Relaxed crystal structures

USbSe4 (C2/m), relaxed in r2SCAN+rVV10:
{"group": "C2/m", "cell": {"a": 14.051, "b": 4.1, "c": 7.077, "beta": 120.18}, "sites": [["U", "2a", 0, 0, 0], ["Sb", "2d", 0, 0.5, 0.5], ["Se", "4i", 0.1257, 0, 0.8076], ["Se", "4i", 0.3748, 0, 0.7163]]}

USbSe4 (P21/m), relaxed in r2SCAN+rVV10:
{"group": "P2_1/m", "cell": {"a": 12.071, "b": 3.851, "c": 7.379, "beta": 113.22}, "sites": [["U", "2e", 0.1755, 0.25, 0.1818], ["Sb", "2e", 0.6339, 0.25, 0.2956], ["Se", "2e", 0.0788, 0.75, 0.8872], ["Se", "2e", 0.1396, 0.75, 0.4562], ["Se", "2e", 0.3681, 0.75, 0.2978], ["Se", "2e", 0.3526, 0.25, 0.9472]]}

USbSe4 (C2/m), relaxed in r2SCAN:
{"group": "C2/m", "cell": {"a": 14.546, "b": 4.124, "c": 7.112, "beta": 119.23}, "sites": [["U", "2a", 0, 0, 0], ["Sb", "2d", 0, 0.5, 0.5], ["Se", "4i", 0.1199, 0, 0.8019], ["Se", "4i", 0.3808, 0, 0.7222]]}

Ni2CrTe3 (P3m1), relaxed in r2SCAN+rVV10:
{"group": "P3m1", "cell": {"a": 3.917, "c": 9.93}, "sites": [["Te", "1b", "1/3", "2/3", 0], ["Cr", "1a", 0, 0, 0.1458], ["Te", "1c", "2/3", "1/3", 0.3166], ["Ni", "1a", 0, 0, 0.4211], ["Ni", "1c", "2/3", "1/3", 0.568], ["Te", "1a", 0, 0, 0.672]]}
